Relaxed structures from a DFT study of As on P's site in free-standing monolayer phosphorene

They can include metastable forms and reference structures, such as a clean host or a free molecule. Learned potentials proposed many of the starting structures, and made any amorphous part.

A slab (AsP143, charge +2), relaxed in r2SCAN+rVV10:
144
Lattice="19.7268 0 0 0 27.5215 0 0 0 18" pbc="T T F"
P 3.378 26.891 7.205
P 0.229 27.12 7.233
P 1.51 2.778 7.327
P 1.685 25.474 7.258
P 5.061 25.481 7.331
P 4.844 2.711 7.441
P 6.611 27.051 7.387
P 8.163 2.698 7.532
P 3.301 17.924 7.543
P 6.595 17.926 7.546
P 1.658 21.039 7.498
P 4.976 21.011 7.491
P 8.286 21.021 7.511
P 11.576 21.07 7.538
P 18.097 21.062 7.533
P 0.018 22.514 7.506
P 3.329 22.476 7.459
P 6.631 22.473 7.469
P 9.915 22.513 7.501
P 13.206 22.558 7.539
P 16.497 22.573 7.541
P 8.293 25.627 7.455
P 11.586 25.686 7.526
P 9.906 27.123 7.515
P 11.467 2.699 7.631
P 3.186 4.154 7.607
P 6.512 4.167 7.555
P 9.817 4.161 7.603
P 4.878 7.263 7.632
P 8.173 7.265 7.623
P 11.466 7.28 7.626
P 14.751 7.292 7.638
P 3.249 8.739 7.634
P 6.526 8.726 7.625
P 9.815 8.737 7.62
P 16.41 8.744 7.648
P 19.692 8.74 7.65
P 13.103 8.758 7.619
P 1.631 11.866 7.606
P 4.919 11.868 7.599
P 8.205 11.867 7.595
P 11.491 11.865 7.599
P 14.782 11.863 7.606
P 18.07 11.863 7.611
P 3.275 13.332 7.586
P 6.565 13.335 7.582
P 9.851 13.334 7.585
P 13.139 13.33 7.589
P 16.427 13.329 7.594
P 19.714 13.33 7.591
P 1.652 16.46 7.56
P 4.947 16.46 7.556
P 8.242 16.464 7.562
P 11.53 16.468 7.569
P 14.809 16.465 7.573
P 18.09 16.463 7.57
P 0.009 17.926 7.554
P 9.888 17.932 7.558
P 13.173 17.937 7.564
P 16.451 17.932 7.567
P 14.855 21.104 7.558
P 14.906 25.783 7.598
P 13.201 27.19 7.614
P 14.753 2.695 7.722
P 13.113 4.162 7.665
P 16.381 4.172 7.696
P 19.636 4.224 7.697
P 1.607 7.277 7.662
P 18.049 7.274 7.669
P 18.207 25.871 7.67
P 16.536 27.295 7.734
P 18.05 2.718 7.852
P 1.221 1.073 8.846
P 3.206 0.163 9.294
P 1.701 24.828 9.427
P 6.47 0.328 9.488
P 4.764 1.758 9.461
P 6.626 23.325 9.55
P 3.332 23.353 9.526
P 4.99 24.795 9.465
P 9.792 0.373 9.624
P 8.108 1.813 9.598
P 0.025 18.78 9.635
P 3.311 18.774 9.624
P 6.605 18.773 9.629
P 9.902 18.776 9.643
P 13.188 18.79 9.648
P 1.671 20.243 9.604
P 4.96 20.238 9.601
P 8.254 20.238 9.617
P 18.109 20.245 9.63
P 11.543 20.251 9.634
P 14.833 20.258 9.646
P 0.07 23.37 9.587
P 9.912 23.361 9.585
P 13.217 23.401 9.627
P 16.528 23.441 9.627
P 8.254 24.809 9.552
P 11.548 24.84 9.609
P 13.1 0.404 9.732
P 11.427 1.857 9.716
P 3.219 4.937 9.724
P 6.517 4.931 9.671
P 9.807 4.967 9.703
P 13.1 5.01 9.75
P 4.875 6.395 9.712
P 8.151 6.416 9.706
P 11.438 6.454 9.719
P 14.732 6.497 9.734
P 3.267 9.594 9.719
P 6.545 9.581 9.709
P 9.83 9.582 9.706
P 13.117 9.588 9.71
P 16.41 9.594 9.731
P 19.704 9.595 9.733
P 8.19 11.048 9.691
P 1.624 11.059 9.706
P 4.912 11.057 9.697
P 11.473 11.053 9.697
P 14.763 11.057 9.705
P 18.058 11.06 9.712
P 0.001 14.181 9.675
P 3.289 14.184 9.669
P 6.577 14.183 9.666
P 9.863 14.18 9.67
P 13.151 14.175 9.674
P 16.439 14.178 9.678
P 1.646 15.648 9.659
P 4.935 15.65 9.655
P 8.223 15.649 9.659
P 11.511 15.644 9.665
P 14.795 15.642 9.669
P 18.084 15.644 9.667
P 16.465 18.78 9.651
P 14.861 24.882 9.655
P 18.202 24.885 9.689
P 14.734 1.882 9.824
P 16.369 5.028 9.775
P 19.708 5.002 9.799
P 1.627 6.461 9.765
P 18.043 6.467 9.77
P 16.465 0.492 9.863
P 17.915 2.179 10.016
As 0.217 1.414 10.795

A slab (AsP143, charge +2), relaxed in r2SCAN+rVV10:
144
Lattice="19.7268 0 0 0 27.5215 0 0 0 18" pbc="T T F"
P 1.459 2.798 7.217
P 17.999 2.935 7.291
P 19.672 4.382 7.315
P 0.136 26.972 7.274
P 14.759 2.777 7.417
P 16.312 4.345 7.381
P 16.535 27.114 7.448
P 11.466 2.709 7.527
P 9.792 4.15 7.548
P 13.081 4.203 7.491
P 11.459 7.312 7.55
P 14.74 7.348 7.524
P 18.04 7.345 7.52
P 16.394 8.81 7.546
P 19.71 8.783 7.549
P 14.864 25.662 7.54
P 13.207 27.124 7.521
P 8.173 2.65 7.61
P 6.478 4.067 7.614
P 1.626 7.312 7.561
P 4.881 7.256 7.593
P 8.169 7.268 7.586
P 6.523 8.725 7.602
P 3.275 8.762 7.58
P 9.799 8.754 7.586
P 13.088 8.801 7.561
P 1.636 11.881 7.577
P 4.921 11.877 7.587
P 8.2 11.872 7.584
P 11.485 11.876 7.58
P 14.778 11.881 7.571
P 18.071 11.883 7.569
P 3.282 13.344 7.574
P 6.564 13.343 7.576
P 9.843 13.34 7.573
P 13.131 13.343 7.568
P 16.425 13.347 7.564
P 19.72 13.346 7.566
P 1.658 16.472 7.557
P 4.946 16.474 7.558
P 8.236 16.473 7.555
P 11.523 16.469 7.554
P 14.808 16.468 7.552
P 18.096 16.471 7.555
P 0.014 17.937 7.56
P 3.303 17.94 7.563
P 6.592 17.94 7.559
P 9.883 17.938 7.554
P 13.168 17.937 7.552
P 16.452 17.936 7.556
P 8.274 21.048 7.563
P 1.679 21.061 7.586
P 4.968 21.054 7.584
P 11.559 21.076 7.568
P 14.844 21.086 7.575
P 18.118 21.068 7.578
P 0.037 22.526 7.608
P 3.327 22.522 7.605
P 6.624 22.511 7.58
P 9.907 22.531 7.574
P 13.2 22.549 7.577
P 16.491 22.548 7.59
P 4.999 25.619 7.636
P 18.168 25.636 7.58
P 8.26 25.653 7.618
P 11.555 25.657 7.568
P 9.903 27.119 7.601
P 4.835 2.569 7.709
P 3.197 4.031 7.671
P 1.736 25.538 7.655
P 6.614 27.113 7.671
P 3.319 27.055 7.781
As 0.486 1.207 8.921
P 18.11 2.159 9.394
P 16.588 0.532 9.485
P 14.88 1.948 9.51
P 16.376 5.026 9.517
P 19.675 5.002 9.483
P 13.242 0.467 9.594
P 11.562 1.909 9.626
P 9.824 4.975 9.64
P 13.115 5.006 9.594
P 1.582 6.463 9.643
P 11.458 6.454 9.632
P 14.739 6.494 9.604
P 18.034 6.471 9.588
P 11.509 15.648 9.648
P 14.795 15.645 9.645
P 18.084 15.645 9.648
P 9.901 18.76 9.648
P 13.182 18.765 9.645
P 14.855 24.871 9.646
P 9.929 0.424 9.692
P 8.258 1.877 9.713
P 6.515 4.938 9.685
P 3.185 4.953 9.716
P 4.861 6.396 9.68
P 8.159 6.417 9.671
P 3.265 9.586 9.674
P 6.542 9.575 9.688
P 9.83 9.581 9.678
P 13.117 9.594 9.663
P 16.412 9.593 9.652
P 19.702 9.588 9.651
P 8.185 11.044 9.677
P 1.622 11.052 9.668
P 4.909 11.052 9.681
P 11.47 11.057 9.675
P 14.766 11.06 9.664
P 18.061 11.057 9.659
P 0.001 14.181 9.656
P 3.289 14.185 9.662
P 6.577 14.187 9.663
P 9.861 14.184 9.66
P 13.15 14.179 9.656
P 16.438 14.179 9.653
P 1.645 15.649 9.651
P 4.934 15.651 9.653
P 8.222 15.653 9.65
P 0.022 18.754 9.656
P 3.315 18.753 9.66
P 6.61 18.754 9.654
P 16.46 18.756 9.651
P 1.67 20.217 9.674
P 4.964 20.216 9.672
P 8.256 20.222 9.655
P 11.542 20.231 9.655
P 14.826 20.231 9.66
P 18.105 20.218 9.665
P 0.02 23.321 9.717
P 3.339 23.312 9.713
P 6.643 23.302 9.679
P 9.931 23.353 9.669
P 13.218 23.39 9.664
P 16.492 23.399 9.677
P 5.002 24.764 9.715
P 8.269 24.795 9.699
P 11.561 24.839 9.663
P 18.156 24.849 9.692
P 6.621 0.404 9.776
P 4.889 1.79 9.825
P 1.672 24.771 9.761
P 3.454 0.086 9.949
P 1.565 0.667 10.783

A slab (AsP143, charge +2), relaxed in r2SCAN+rVV10:
144
Lattice="19.7268 0 0 0 27.5215 0 0 0 18" pbc="T T F"
P 8.221 2.715 7.849
P 9.864 4.181 7.849
P 8.22 7.301 7.847
P 11.508 7.301 7.849
P 6.574 8.766 7.849
P 9.864 8.767 7.847
P 8.22 11.882 7.848
P 11.509 11.882 7.85
P 6.575 13.347 7.848
P 9.864 13.347 7.847
P 1.644 16.464 7.848
P 4.931 16.463 7.844
P 8.22 16.463 7.842
P 11.508 16.463 7.844
P 14.797 16.463 7.847
P 18.083 16.463 7.849
P 0 17.93 7.846
P 3.287 17.93 7.844
P 6.576 17.929 7.841
P 9.864 17.929 7.84
P 13.152 17.929 7.843
P 16.44 17.93 7.846
P 1.645 21.053 7.848
P 4.933 21.052 7.844
P 8.22 21.053 7.841
P 11.509 21.053 7.843
P 14.795 21.052 7.846
P 18.082 21.053 7.849
P 6.576 22.519 7.847
P 9.864 22.518 7.846
P 13.153 22.519 7.85
P 9.864 27.099 7.848
P 1.646 2.692 7.933
P 4.937 2.71 7.869
P 11.508 2.715 7.851
P 14.791 2.71 7.873
P 18.081 2.692 7.934
P 0 4.154 7.908
P 3.285 4.168 7.878
P 6.576 4.18 7.855
P 13.152 4.18 7.858
P 16.443 4.168 7.882
P 1.643 7.29 7.868
P 4.932 7.297 7.854
P 14.796 7.297 7.857
P 18.084 7.29 7.87
P 0 8.757 7.864
P 3.284 8.759 7.858
P 13.154 8.766 7.852
P 16.443 8.759 7.861
P 1.643 11.879 7.856
P 4.931 11.881 7.851
P 14.797 11.88 7.854
P 18.084 11.879 7.858
P 0 13.345 7.855
P 3.287 13.346 7.852
P 13.153 13.347 7.851
P 16.441 13.346 7.854
P 0 22.519 7.855
P 3.29 22.519 7.855
P 16.438 22.519 7.857
P 1.65 25.641 7.878
P 4.925 25.648 7.874
P 8.219 25.634 7.852
P 11.509 25.634 7.854
P 14.802 25.648 7.878
P 18.078 25.642 7.88
P 0 27.096 7.916
P 3.285 27.117 7.895
P 6.578 27.103 7.861
P 13.15 27.104 7.864
P 16.442 27.117 7.898
P 9.863 0.414 9.938
P 8.23 1.883 9.941
P 11.497 1.882 9.942
P 6.58 5.011 9.946
P 9.863 5.01 9.941
P 13.147 5.011 9.949
P 4.939 6.478 9.949
P 8.222 6.477 9.941
P 11.505 6.477 9.942
P 3.289 9.59 9.949
P 6.577 9.591 9.942
P 9.863 9.591 9.941
P 13.15 9.591 9.945
P 4.933 11.056 9.945
P 8.22 11.057 9.942
P 11.507 11.057 9.943
P 14.795 11.056 9.948
P 0.001 14.176 9.946
P 3.289 14.175 9.943
P 6.576 14.175 9.94
P 9.864 14.175 9.94
P 13.151 14.175 9.942
P 16.439 14.175 9.946
P 1.645 15.641 9.942
P 4.933 15.641 9.939
P 8.22 15.641 9.937
P 11.507 15.641 9.938
P 14.795 15.641 9.941
P 18.083 15.641 9.943
P 0.001 18.757 9.939
P 3.289 18.757 9.936
P 6.577 18.756 9.933
P 9.864 18.757 9.932
P 13.15 18.756 9.935
P 16.439 18.757 9.938
P 1.645 20.222 9.939
P 4.934 20.221 9.935
P 8.22 20.222 9.933
P 11.507 20.222 9.934
P 14.794 20.221 9.938
P 18.083 20.222 9.94
P 6.58 23.338 9.943
P 9.863 23.338 9.941
P 13.148 23.338 9.946
P 8.222 24.805 9.944
P 11.506 24.805 9.945
P 3.32 0.431 9.991
P 6.597 0.414 9.951
P 13.13 0.414 9.954
P 16.408 0.431 9.994
P 1.716 1.933 10.042
P 4.966 1.882 9.962
P 14.762 1.882 9.965
P 18.012 1.932 10.044
P 0.001 5.012 9.985
P 3.297 5.012 9.965
P 16.431 5.012 9.968
P 1.649 6.475 9.966
P 14.789 6.478 9.952
P 18.079 6.475 9.967
P 0.001 9.59 9.954
P 16.439 9.59 9.952
P 1.645 11.056 9.95
P 18.083 11.056 9.952
P 0.001 23.33 9.952
P 3.297 23.328 9.954
P 16.431 23.328 9.956
P 1.65 24.79 9.959
P 4.935 24.802 9.96
P 14.792 24.802 9.963
P 18.078 24.79 9.961
As 0.001 0.361 10.16

A slab (AsP143, charge +1, net moment 1 μB), relaxed in r2SCAN+rVV10:
144
Lattice="19.7268 0 0 0 27.5215 0 0 0 18" pbc="T T F"
P 3.382 26.878 7.226
P 0.232 27.105 7.246
P 1.517 2.778 7.314
P 1.688 25.463 7.288
P 4.849 2.704 7.426
P 5.063 25.469 7.363
P 6.614 27.041 7.404
P 8.165 2.692 7.514
P 6.515 4.165 7.53
P 4.978 21.01 7.546
P 3.331 22.475 7.515
P 6.633 22.474 7.524
P 8.294 25.612 7.486
P 9.907 27.112 7.526
P 11.468 2.694 7.606
P 3.193 4.154 7.584
P 9.818 4.161 7.575
P 13.113 4.163 7.632
P 4.881 7.272 7.621
P 8.174 7.273 7.609
P 11.467 7.285 7.609
P 14.752 7.297 7.62
P 6.528 8.737 7.626
P 9.817 8.748 7.618
P 3.252 8.751 7.636
P 13.105 8.767 7.615
P 16.412 8.754 7.643
P 19.694 8.751 7.647
P 1.633 11.875 7.637
P 4.922 11.876 7.633
P 8.207 11.874 7.627
P 11.492 11.872 7.628
P 14.783 11.869 7.632
P 18.071 11.871 7.638
P 3.278 13.342 7.631
P 6.567 13.345 7.627
P 9.852 13.344 7.627
P 13.14 13.339 7.628
P 16.428 13.339 7.631
P 19.716 13.339 7.633
P 1.654 16.463 7.613
P 4.95 16.462 7.612
P 8.244 16.464 7.616
P 11.531 16.467 7.62
P 14.809 16.465 7.621
P 18.091 16.465 7.619
P 0.011 17.929 7.609
P 3.303 17.926 7.602
P 6.597 17.929 7.604
P 9.889 17.936 7.611
P 13.174 17.94 7.613
P 16.452 17.935 7.617
P 1.659 21.04 7.551
P 8.288 21.02 7.564
P 11.576 21.069 7.587
P 14.854 21.102 7.604
P 18.098 21.061 7.581
P 0.018 22.513 7.557
P 9.915 22.516 7.552
P 13.206 22.56 7.586
P 16.497 22.574 7.585
P 11.583 25.668 7.554
P 14.907 25.768 7.627
P 13.198 27.177 7.619
P 14.75 2.688 7.691
P 16.383 4.164 7.659
P 19.637 4.221 7.661
P 1.61 7.287 7.651
P 18.052 7.282 7.653
P 18.207 25.864 7.696
P 16.533 27.287 7.741
P 18.053 2.708 7.819
P 1.237 1.081 8.832
P 3.212 0.172 9.308
P 6.474 0.338 9.496
P 4.77 1.771 9.452
P 1.7 24.834 9.461
P 4.993 24.803 9.502
P 9.796 0.384 9.624
P 8.112 1.827 9.585
P 6.52 4.926 9.646
P 6.628 23.332 9.599
P 0.069 23.377 9.634
P 3.333 23.362 9.576
P 9.913 23.365 9.633
P 8.256 24.819 9.591
P 11.549 24.849 9.645
P 13.097 0.413 9.728
P 11.429 1.872 9.696
P 3.223 4.934 9.698
P 9.809 4.961 9.674
P 13.099 5.001 9.716
P 16.369 5.018 9.737
P 4.879 6.393 9.694
P 8.153 6.413 9.685
P 1.629 6.456 9.744
P 11.44 6.451 9.696
P 14.733 6.489 9.709
P 18.042 6.459 9.746
P 3.269 9.583 9.726
P 6.548 9.569 9.717
P 9.833 9.568 9.711
P 13.12 9.574 9.711
P 16.412 9.581 9.732
P 19.704 9.585 9.735
P 1.625 11.049 9.728
P 4.914 11.048 9.722
P 8.193 11.039 9.714
P 11.476 11.043 9.716
P 14.765 11.047 9.722
P 18.058 11.05 9.73
P 0.001 14.178 9.718
P 3.291 14.181 9.715
P 6.58 14.179 9.713
P 9.866 14.176 9.714
P 13.152 14.17 9.716
P 16.439 14.174 9.718
P 1.646 15.646 9.708
P 4.937 15.648 9.707
P 8.226 15.649 9.71
P 11.514 15.644 9.712
P 14.796 15.642 9.713
P 18.083 15.643 9.712
P 0.024 18.782 9.688
P 3.312 18.776 9.68
P 6.608 18.773 9.685
P 9.905 18.777 9.694
P 13.189 18.79 9.696
P 16.464 18.781 9.7
P 1.671 20.245 9.655
P 4.962 20.241 9.655
P 8.257 20.242 9.669
P 18.107 20.248 9.677
P 11.545 20.256 9.682
P 14.833 20.263 9.692
P 13.217 23.403 9.67
P 16.528 23.445 9.666
P 14.86 24.888 9.689
P 18.2 24.893 9.72
P 14.724 1.901 9.799
P 19.71 4.997 9.76
P 16.45 0.506 9.863
P 17.906 2.185 9.987
As 0.185 1.367 10.774

A slab (AsP143, charge +1, net moment 1 μB), relaxed in r2SCAN+rVV10:
144
Lattice="19.7268 0 0 0 27.5215 0 0 0 18" pbc="T T F"
P 1.455 2.799 7.22
P 17.997 2.935 7.308
P 19.667 4.383 7.32
P 0.131 26.977 7.274
P 14.757 2.777 7.427
P 16.311 4.345 7.394
P 16.533 27.119 7.442
P 11.465 2.711 7.529
P 13.081 4.207 7.501
P 14.738 7.345 7.536
P 18.038 7.342 7.534
P 14.861 25.665 7.526
P 13.204 27.129 7.511
P 8.174 2.655 7.603
P 6.477 4.072 7.615
P 9.793 4.158 7.552
P 1.624 7.308 7.57
P 4.879 7.252 7.594
P 8.168 7.264 7.586
P 11.458 7.306 7.556
P 6.521 8.722 7.6
P 3.273 8.76 7.581
P 9.799 8.752 7.584
P 13.086 8.8 7.565
P 16.393 8.808 7.555
P 19.708 8.779 7.556
P 1.634 11.882 7.586
P 4.92 11.877 7.591
P 8.2 11.873 7.586
P 11.484 11.876 7.586
P 14.776 11.881 7.583
P 18.069 11.884 7.581
P 3.28 13.346 7.584
P 6.563 13.346 7.584
P 9.842 13.344 7.582
P 13.13 13.346 7.581
P 16.423 13.349 7.58
P 19.717 13.348 7.58
P 1.656 16.47 7.578
P 4.944 16.471 7.575
P 8.235 16.469 7.571
P 11.522 16.466 7.572
P 14.806 16.465 7.574
P 18.094 16.468 7.578
P 0.012 17.935 7.58
P 3.301 17.938 7.579
P 6.591 17.938 7.572
P 9.882 17.937 7.569
P 13.166 17.937 7.571
P 16.45 17.934 7.578
P 4.965 21.048 7.585
P 8.272 21.041 7.561
P 1.676 21.055 7.592
P 11.558 21.068 7.57
P 14.843 21.078 7.582
P 18.115 21.06 7.586
P 0.034 22.52 7.607
P 3.324 22.518 7.602
P 6.622 22.507 7.57
P 9.906 22.527 7.564
P 13.199 22.543 7.571
P 16.489 22.543 7.587
P 1.736 25.542 7.642
P 4.995 25.624 7.62
P 18.164 25.637 7.569
P 8.258 25.652 7.598
P 11.553 25.657 7.551
P 9.902 27.122 7.584
P 4.836 2.571 7.703
P 3.195 4.031 7.672
P 6.614 27.117 7.653
P 3.316 27.062 7.776
As 0.48 1.207 8.917
P 18.106 2.153 9.408
P 16.584 0.524 9.481
P 14.876 1.942 9.515
P 16.372 5.026 9.53
P 19.675 4.999 9.488
P 13.238 0.459 9.587
P 11.559 1.905 9.623
P 9.823 4.974 9.645
P 13.113 5.006 9.605
P 11.456 6.458 9.638
P 14.737 6.497 9.615
P 18.034 6.469 9.601
P 11.559 24.843 9.645
P 14.852 24.876 9.632
P 9.926 0.417 9.677
P 8.259 1.876 9.703
P 3.184 4.948 9.718
P 6.516 4.938 9.685
P 4.859 6.394 9.679
P 8.158 6.421 9.671
P 1.582 6.459 9.65
P 3.266 9.583 9.673
P 6.542 9.57 9.684
P 9.828 9.576 9.676
P 13.114 9.59 9.666
P 16.409 9.591 9.659
P 19.701 9.585 9.655
P 1.622 11.049 9.673
P 8.184 11.042 9.676
P 4.91 11.05 9.682
P 11.467 11.055 9.678
P 14.763 11.059 9.673
P 18.06 11.055 9.668
P 0 14.177 9.67
P 3.289 14.18 9.671
P 6.577 14.181 9.671
P 9.859 14.178 9.67
P 13.146 14.174 9.67
P 16.436 14.174 9.669
P 1.644 15.644 9.668
P 4.934 15.648 9.666
P 11.506 15.645 9.665
P 14.792 15.642 9.666
P 18.082 15.642 9.668
P 8.221 15.651 9.664
P 0.021 18.757 9.672
P 3.315 18.756 9.672
P 6.61 18.758 9.663
P 9.898 18.763 9.658
P 13.179 18.768 9.66
P 16.457 18.759 9.668
P 1.669 20.221 9.681
P 4.963 20.222 9.674
P 8.254 20.229 9.656
P 11.539 20.238 9.659
P 14.823 20.237 9.668
P 18.103 20.223 9.674
P 0.018 23.325 9.71
P 3.338 23.318 9.703
P 6.643 23.305 9.664
P 9.929 23.354 9.654
P 13.216 23.392 9.652
P 16.489 23.403 9.669
P 1.67 24.776 9.745
P 5.002 24.769 9.697
P 8.268 24.8 9.678
P 18.154 24.854 9.68
P 6.626 0.398 9.757
P 4.899 1.787 9.816
P 3.46 0.09 9.942
P 1.581 0.705 10.78

A slab (AsP143, charge +1, net moment 1 μB), relaxed in r2SCAN+rVV10:
144
Lattice="19.7268 0 0 0 27.5215 0 0 0 18" pbc="T T F"
P 9.864 27.1 7.849
P 1.647 2.694 7.932
P 4.938 2.711 7.872
P 8.221 2.716 7.853
P 11.507 2.716 7.853
P 14.79 2.711 7.871
P 18.081 2.694 7.931
P 0.001 4.158 7.909
P 3.286 4.171 7.882
P 6.576 4.183 7.862
P 9.864 4.184 7.855
P 13.152 4.183 7.862
P 16.442 4.171 7.882
P 1.643 7.291 7.877
P 4.933 7.299 7.866
P 8.22 7.302 7.861
P 11.508 7.302 7.861
P 14.795 7.299 7.866
P 18.084 7.291 7.877
P 0.001 8.76 7.874
P 3.285 8.762 7.871
P 6.575 8.769 7.864
P 9.864 8.77 7.863
P 13.153 8.769 7.864
P 16.443 8.762 7.871
P 1.644 11.879 7.871
P 4.931 11.88 7.869
P 8.22 11.882 7.868
P 11.508 11.882 7.868
P 14.796 11.88 7.869
P 18.084 11.879 7.871
P 0 13.347 7.87
P 3.287 13.347 7.87
P 6.575 13.348 7.869
P 9.864 13.349 7.868
P 13.153 13.348 7.869
P 16.44 13.347 7.87
P 1.644 16.462 7.865
P 4.932 16.462 7.865
P 8.22 16.462 7.864
P 11.508 16.462 7.865
P 14.796 16.462 7.865
P 18.083 16.462 7.865
P 0 17.93 7.862
P 3.288 17.93 7.862
P 6.576 17.929 7.862
P 9.864 17.929 7.861
P 13.152 17.929 7.862
P 16.44 17.93 7.862
P 1.646 21.049 7.857
P 4.933 21.047 7.856
P 8.22 21.048 7.856
P 11.508 21.048 7.856
P 14.794 21.047 7.856
P 18.082 21.048 7.857
P 0 22.516 7.858
P 3.29 22.516 7.861
P 6.576 22.516 7.856
P 9.864 22.515 7.855
P 13.152 22.516 7.856
P 16.437 22.516 7.86
P 1.651 25.639 7.872
P 4.926 25.647 7.873
P 8.219 25.633 7.854
P 11.509 25.633 7.853
P 14.801 25.647 7.873
P 18.077 25.64 7.872
P 0.001 27.096 7.909
P 3.286 27.118 7.891
P 6.579 27.104 7.861
P 13.149 27.104 7.861
P 16.442 27.118 7.891
P 6.597 0.411 9.95
P 9.864 0.413 9.937
P 13.131 0.411 9.95
P 8.23 1.882 9.942
P 11.498 1.882 9.942
P 9.864 5.007 9.948
P 1.644 20.226 9.949
P 4.933 20.225 9.948
P 8.22 20.226 9.948
P 11.508 20.226 9.948
P 14.794 20.225 9.948
P 18.083 20.226 9.949
P 6.579 23.34 9.947
P 9.864 23.34 9.945
P 13.149 23.34 9.947
P 8.222 24.808 9.945
P 11.506 24.808 9.945
P 3.319 0.428 9.986
P 16.409 0.429 9.986
P 1.716 1.932 10.039
P 4.965 1.882 9.961
P 14.763 1.882 9.961
P 18.012 1.932 10.038
P 0 5.009 9.986
P 3.297 5.009 9.968
P 6.58 5.008 9.953
P 13.148 5.008 9.953
P 16.431 5.009 9.969
P 1.649 6.474 9.971
P 4.938 6.477 9.957
P 8.222 6.475 9.951
P 11.505 6.475 9.951
P 14.79 6.477 9.957
P 18.079 6.474 9.971
P 0 9.588 9.964
P 3.289 9.588 9.962
P 6.576 9.589 9.957
P 9.864 9.589 9.956
P 13.151 9.589 9.957
P 16.439 9.588 9.961
P 1.645 11.055 9.963
P 4.932 11.056 9.96
P 8.22 11.057 9.959
P 11.508 11.057 9.959
P 14.796 11.056 9.96
P 18.083 11.055 9.963
P 0 14.174 9.96
P 3.288 14.174 9.96
P 6.576 14.174 9.959
P 9.864 14.174 9.959
P 13.152 14.174 9.959
P 16.44 14.174 9.96
P 1.644 15.642 9.958
P 4.932 15.642 9.957
P 8.22 15.641 9.957
P 11.508 15.641 9.957
P 14.796 15.642 9.958
P 18.083 15.642 9.958
P 0 18.758 9.952
P 3.289 18.758 9.951
P 6.577 18.757 9.951
P 9.864 18.758 9.95
P 13.151 18.757 9.951
P 16.439 18.758 9.951
P 0 23.333 9.95
P 3.296 23.331 9.955
P 16.431 23.331 9.955
P 1.65 24.794 9.953
P 4.935 24.806 9.959
P 14.793 24.806 9.959
P 18.078 24.795 9.953
As 0.001 0.358 10.151

A slab (AsP143), relaxed in r2SCAN+rVV10:
144
Lattice="19.7268 0 0 0 27.5215 0 0 0 18" pbc="T T F"
P 6.575 8.761 7.843
P 9.864 8.763 7.841
P 13.154 8.761 7.844
P 1.644 11.875 7.834
P 4.931 11.877 7.83
P 8.22 11.878 7.827
P 11.508 11.878 7.828
P 14.797 11.877 7.83
P 18.084 11.875 7.834
P 0.001 13.346 7.83
P 3.287 13.346 7.828
P 6.575 13.347 7.825
P 9.864 13.348 7.824
P 13.153 13.347 7.825
P 16.441 13.346 7.828
P 1.644 16.468 7.83
P 4.931 16.467 7.828
P 8.22 16.467 7.826
P 11.508 16.467 7.826
P 14.796 16.467 7.828
P 18.084 16.468 7.83
P 0.001 17.938 7.836
P 3.288 17.938 7.835
P 6.576 17.937 7.832
P 9.864 17.937 7.831
P 13.152 17.937 7.832
P 16.44 17.938 7.834
P 8.219 21.055 7.848
P 11.509 21.055 7.849
P 4.937 2.704 7.893
P 8.22 2.711 7.872
P 11.507 2.711 7.874
P 14.791 2.706 7.893
P 0.001 4.152 7.928
P 3.285 4.166 7.897
P 6.575 4.179 7.874
P 9.864 4.18 7.867
P 13.152 4.179 7.877
P 16.443 4.168 7.899
P 1.643 7.28 7.873
P 4.932 7.289 7.858
P 8.22 7.293 7.851
P 11.508 7.293 7.852
P 14.796 7.289 7.859
P 18.085 7.28 7.874
P 0 8.751 7.858
P 3.284 8.754 7.853
P 16.444 8.754 7.853
P 1.645 21.058 7.855
P 4.932 21.055 7.851
P 14.796 21.055 7.852
P 18.082 21.057 7.854
P 0 22.526 7.866
P 3.29 22.526 7.868
P 6.575 22.525 7.859
P 9.864 22.523 7.857
P 13.152 22.525 7.86
P 16.438 22.526 7.867
P 1.652 25.642 7.895
P 4.926 25.649 7.896
P 8.219 25.634 7.872
P 11.508 25.634 7.873
P 14.801 25.649 7.896
P 18.077 25.642 7.894
P 0.002 27.099 7.935
P 3.286 27.123 7.919
P 6.578 27.108 7.885
P 9.863 27.103 7.871
P 13.148 27.108 7.886
P 16.441 27.122 7.918
P 1.647 2.686 7.958
P 18.081 2.688 7.956
P 8.222 6.485 9.946
P 11.505 6.485 9.947
P 0 9.594 9.939
P 3.289 9.594 9.935
P 6.577 9.595 9.928
P 9.864 9.595 9.926
P 13.151 9.595 9.928
P 16.439 9.594 9.935
P 1.645 11.063 9.927
P 4.932 11.063 9.923
P 8.22 11.064 9.92
P 11.508 11.064 9.92
P 14.795 11.063 9.923
P 18.083 11.063 9.927
P 0.001 14.172 9.917
P 3.288 14.172 9.916
P 6.576 14.171 9.914
P 9.864 14.171 9.913
P 13.152 14.172 9.914
P 16.439 14.172 9.916
P 1.645 15.641 9.917
P 4.932 15.641 9.916
P 8.22 15.641 9.914
P 11.508 15.641 9.914
P 14.796 15.641 9.916
P 18.083 15.641 9.917
P 0.001 18.75 9.929
P 6.577 18.748 9.925
P 9.864 18.749 9.924
P 13.151 18.749 9.926
P 16.439 18.75 9.928
P 3.289 18.75 9.928
P 1.645 20.219 9.938
P 4.934 20.218 9.935
P 8.22 20.219 9.932
P 11.507 20.219 9.933
P 14.794 20.218 9.936
P 18.083 20.219 9.938
P 3.32 0.428 10.014
P 6.597 0.412 9.972
P 9.863 0.412 9.958
P 13.13 0.411 9.974
P 16.408 0.427 10.012
P 4.965 1.884 9.984
P 8.23 1.885 9.961
P 11.497 1.885 9.963
P 14.763 1.884 9.984
P 0 5.015 9.998
P 3.298 5.015 9.977
P 6.581 5.014 9.959
P 9.863 5.014 9.953
P 13.147 5.015 9.961
P 16.431 5.014 9.979
P 1.649 6.481 9.972
P 4.938 6.486 9.954
P 14.79 6.485 9.955
P 18.078 6.481 9.973
P 0 23.329 9.962
P 3.297 23.325 9.967
P 6.58 23.333 9.955
P 9.863 23.333 9.951
P 13.148 23.334 9.956
P 16.432 23.326 9.966
P 1.651 24.792 9.971
P 4.936 24.802 9.976
P 8.221 24.804 9.959
P 11.505 24.804 9.96
P 14.792 24.802 9.977
P 18.077 24.793 9.971
P 1.716 1.934 10.067
P 18.012 1.932 10.064
As 0.001 0.356 10.176
